Monoclinic KAgGe2H6 from first principles

KAgGe2H6 was derived from KGeH3 (P21/m; itself a constructed crystal) by replacing 50% of the K by Rb in an ordered pattern, then replacing Rb by Ag.

Our DFT code relaxed the cell in HSE06, with our DFT code's soft PAW datasets, plane waves to 420 eV, Gaussian smearing of 0.02 eV. A copy was also relaxed with r2SCAN (our DFT code) and the machine-learned potential PET-OMat-S.

Computing times, on virtual CPUs of a shared AMD EPYC server
Method | k-points | One run
HSE06 (our DFT code) | 6×5×4 | 91 s on 2 CPUs
r2SCAN (our DFT code) | 6×5×4 | 63 s on 1 CPU
r2SCAN+rVV10 (our DFT code) | 6×5×4 | 31 s on 1 CPU
Hartree-Fock (VASP) | 3×3×2 | not given
PET-OMat-S | n/a | under 1 s on 1 CPU
One run is the wall time to compute the 10-atom cell from scratch, at fixed geometry with those k-points, plus any analysis of its bands, orbitals and charges, which differs between methods.

An atom moved by 2.2 Å as the cell relaxed, so its bonds may not be those that it was built with.

The crystal is monoclinic, Pm (No. 6), with a = 5.178 Å, b = 5.599 Å, c = 6.954 Å, β = 110.8°. Its sites are H 1b (0.117, 1/2, 0.764), 1a (0.867, 0, 0.128), 2c (0.466, 0.287, 0.693), 2c (0.722, 0.205, 0.366); Ag 1b (0.664, 1/2, 0.220); K 1a (0.948, 0, 0.765); Ge 1b (0.441, 1/2, 0.832), 1a (0.588, 0, 0.173).

Property | Method and value
Band gap (eV) | HSE06 gives 2.67, r2SCAN gives 2.10
Formation energy (eV/atom) | HSE06 gives 0.073, r2SCAN gives 0.073, PET-OMat-S gives 0.061
Volume per atom (Å³) | HSE06 gives 18.85, r2SCAN gives 17.63, PET-OMat-S gives 18.82
Bulk modulus (GPa) | HSE06 gives 8, r2SCAN gives 9, PET-OMat-S gives 7

In HSE06 the gap is indirect. Hartree-Fock typically makes a semiconductor's gap 5.9 eV too wide. Hartree-Fock in the program VASP disagrees on the band gap, giving 8.53 eV. Local-orbital LDA in the program SIESTA disagrees on the volume per atom, giving 14.74 Å³. Hartree-Fock in our DFT code has no result, as it relaxes the parent to another structure.

At 0 K, PBEsol in our DFT code finds no imaginary vibration at the zone centre. In HSE06 it is unstable against its elements.